Relaxed point defects in Cd2ZnSe2S (Cmc21)

Each is one defect in a periodic cell, named by the atoms that it adds and removes. Nearby atoms may have rearranged, and its site needn't be the most stable one. Unless it was free, the lattice is the bulk crystal's, which may come from another functional.

One interstitial Cd atom (Cd25S12Se24Zn12), relaxed in r2SCAN+rVV10 with the lattice free:
73
Lattice="-12.5528 0.0079 -0.0052 0.0056 -0.0112 13.5019 18.8309 10.7714 20.2517" pbc="T T T"
Se 1.991 1.279 4.028
Se -1.924 1.296 4.058
S -6.28 1.032 4.217
Zn -6.293 1.035 6.551
Cd -10.439 1.183 6.659
Cd -1.977 1.169 6.691
Se -8.186 2.311 7.435
Se -4.337 2.268 7.391
S 0.098 2.362 7.667
Zn -2.119 3.563 8.683
Cd -8.228 2.336 10.087
Cd -4.229 2.367 10.131
Zn 0.022 2.489 10.067
Se 2.006 1.278 10.822
Se 4.352 4.873 10.818
Se -1.926 1.201 10.895
Se 8.182 4.912 10.915
S -6.222 1.049 10.998
S 0.069 4.633 11.048
Zn -6.213 1.102 13.352
Zn 0.054 4.663 13.384
Cd -1.956 1.228 13.533
Cd 2.029 1.28 13.467
Cd 4.334 4.855 13.461
Cd 8.285 4.861 13.548
Se -8.187 2.317 14.162
Se -4.27 2.313 14.215
Se -1.917 5.892 14.174
Se 2.013 5.91 14.168
S 0.037 2.555 14.372
S 6.289 6.162 14.423
Zn 0.042 2.501 16.703
Cd -8.247 2.345 16.806
Cd 2.06 5.942 16.806
Cd -1.983 5.967 16.819
Zn 6.303 6.105 16.764
Cd -4.259 2.317 16.865
Se 10.618 8.521 17.488
S 0.033 4.637 17.596
Se 4.351 4.869 17.583
Se 8.271 4.867 17.565
Se 14.511 8.464 17.569
S 6.323 8.203 17.777
Cd 0.047 4.681 20.11
Zn 6.32 8.248 20.122
Cd 10.57 8.64 20.116
Cd 4.364 4.843 20.232
Cd 8.308 4.853 20.211
Cd 14.587 8.477 20.217
Se 10.535 6.134 20.921
Se 8.234 9.54 20.943
Se 2.122 5.977 21.021
Se 4.366 9.475 20.963
S 12.602 9.786 21.116
S 6.337 6.152 21.157
Zn 6.286 6.13 23.506
Zn 12.563 9.702 23.457
Cd -1.998 5.897 23.648
Cd 4.305 9.517 23.603
Cd 8.309 9.497 23.589
Cd 2.047 5.947 23.668
Se 10.63 8.452 24.31
Se 14.524 8.499 24.325
S 6.297 8.231 24.517
Zn 6.307 8.228 26.86
Cd 10.609 8.407 26.962
Cd 14.577 8.437 26.968
Se 4.351 9.442 27.722
Se 8.28 9.431 27.672
S 12.584 9.733 27.864
Zn 12.599 9.729 30.207
Cd 8.274 9.524 30.316
Cd 4.313 9.457 30.381
